Relaxed surfaces of Te5Pt (P-3m1)

Miller indices refer to the conventional cell with roughly a = 4.1 Å, c = 23.0 Å. A slab's termination, or an adsorbate's site, needn't be the most stable one. Unless it was free, the lattice is the bulk crystal's, which may come from another functional.

A (0001) slab (2 Pt and 10 Te atoms), relaxed in r2SCAN+D4:
12
Lattice="4.1109 0 0 -2.0555 3.5602 0 0 0 35.152" pbc="T T F"
Te 0 2.373 7.136
Te 0 0 8.983
Te 2.055 1.187 10.857
Te 0 2.373 13.646
Pt 0 0 14.987
Te 2.055 1.187 16.304
Te 0 2.373 18.848
Pt 0 0 20.165
Te 2.055 1.187 21.506
Te 0 2.373 24.295
Te 0 0 26.169
Te 2.055 1.187 28.016

A (0001) slab (2 Pt and 10 Te atoms), relaxed in r2SCAN+D4:
12
Lattice="4.1109 0 0 -2.0555 3.5602 0 0 0 35.4661" pbc="T T F"
Te 0 2.373 7.112
Pt 0 0 8.452
Te 2.055 1.187 9.777
Te 0 2.373 12.548
Te 0 0 14.421
Te 2.055 1.187 16.287
Te 0 2.373 19.179
Te 0 0 21.045
Te 2.055 1.187 22.918
Te 0 2.373 25.689
Pt 0 0 27.014
Te 2.055 1.187 28.354
